Relaxed point defects in MgRuO4 (P2/c)

Each is one defect in a periodic cell, named by the atoms that it adds and removes. Nearby atoms may have rearranged, and its site needn't be the most stable one. Unless it was free, the lattice is the bulk crystal's, which may come from another functional.

One interstitial Mg atom (Mg17O64Ru16, net moment 0.1 μB), relaxed in r2SCAN with the lattice free:
97
Lattice="9.4656 -0.022 -5.0963 0.0364 -11.0794 0.0201 0.4176 -5.5227 -10.0741" pbc="T T T"
Mg 9.866 -15.702 -13.926
Ru 7.613 -12.94 -13.856
Ru 7.59 -7.49 -13.858
O 8.717 -6.271 -13.169
O 8.772 -11.781 -13.127
O 8.505 -14.473 -12.999
O 8.521 -8.948 -12.977
O 6.52 -7.717 -12.279
O 6.566 -13.233 -12.23
O 6.307 -15.946 -12.116
O 6.296 -10.38 -12.074
Ru 7.444 -14.773 -11.37
Ru 2.942 -14.743 -11.358
Mg 5.142 -6.493 -11.386
Mg 5.179 -12.032 -11.326
Ru 2.917 -9.232 -11.34
Ru 7.452 -9.23 -11.329
O 4.03 -4.855 -10.653
O 8.629 -4.802 -10.668
O 4.071 -10.379 -10.607
O 8.643 -10.364 -10.606
O 3.747 -13.223 -10.473
O 3.765 -7.696 -10.454
O 8.425 -7.668 -10.477
O 8.485 -13.246 -10.425
O 6.371 -14.534 -9.786
O 6.4 -8.944 -9.751
O 1.85 -14.497 -9.695
O 1.835 -8.954 -9.698
O 6.231 -11.828 -9.583
O 6.172 -6.283 -9.61
O 1.527 -11.786 -9.536
O 1.558 -6.241 -9.504
Ru 7.402 -13.048 -8.89
Ru 7.379 -7.39 -8.875
Ru 2.659 -12.976 -8.827
Mg 5.118 -10.225 -8.797
Mg 9.618 -10.199 -8.792
Mg 0.438 -10.145 -8.787
Ru 2.695 -7.441 -8.803
Mg 5.019 -4.685 -8.844
O 3.897 -11.854 -8.149
O 3.921 -6.329 -8.096
O 8.551 -6.244 -8.147
O 8.522 -11.819 -7.966
O 8.286 -8.881 -7.951
O 3.71 -8.988 -7.887
O 8.278 -3.473 -7.948
O 3.689 -3.444 -7.91
O 6.289 -7.632 -7.257
O 1.651 -13.211 -7.219
O 1.64 -7.669 -7.219
O 6.274 -2.167 -7.212
O 6.083 -10.403 -7.024
O 1.439 -10.319 -6.993
O 6.045 -4.855 -7.048
O 1.404 -4.779 -7.044
Mg 4.73 -12.036 -6.352
Mg 0.334 -11.963 -6.259
Mg 7.295 -11.753 -6.334
Ru 2.674 -9.211 -6.298
Ru 7.24 -9.047 -6.313
Mg 4.917 -6.487 -6.301
Mg 0.303 -6.419 -6.304
Ru 2.651 -3.702 -6.334
Ru 7.243 -3.74 -6.336
O 3.805 -10.397 -5.56
O 8.439 -10.363 -5.596
O 3.8 -4.862 -5.592
O 8.463 -4.823 -5.606
O 8.256 -2.144 -5.457
O 3.531 -7.699 -5.424
O 8.272 -7.625 -5.389
O 3.496 -2.188 -5.44
O 6.048 -11.889 -4.662
O 6.186 -8.916 -4.715
O 6.215 -3.492 -4.713
O 1.596 -3.432 -4.667
O 1.606 -8.961 -4.634
O 1.336 -11.822 -4.451
O 1.325 -6.257 -4.503
O 5.981 -6.307 -4.517
Mg 4.896 -10.24 -3.831
Ru 2.461 -7.435 -3.773
Mg 4.838 -4.698 -3.792
Mg 0.209 -4.608 -3.772
Ru 2.467 -1.92 -3.791
O 3.713 -6.353 -3.058
O 3.719 -0.818 -3.107
O 3.543 -8.99 -2.865
O 3.515 -3.466 -2.876
O 1.441 -7.68 -2.187
O 1.485 -2.182 -2.18
O 1.283 -10.318 -1.991
O 1.266 -4.804 -1.986
Mg 0.134 -6.421 -1.271
Mg 0.345 -0.901 -1.256
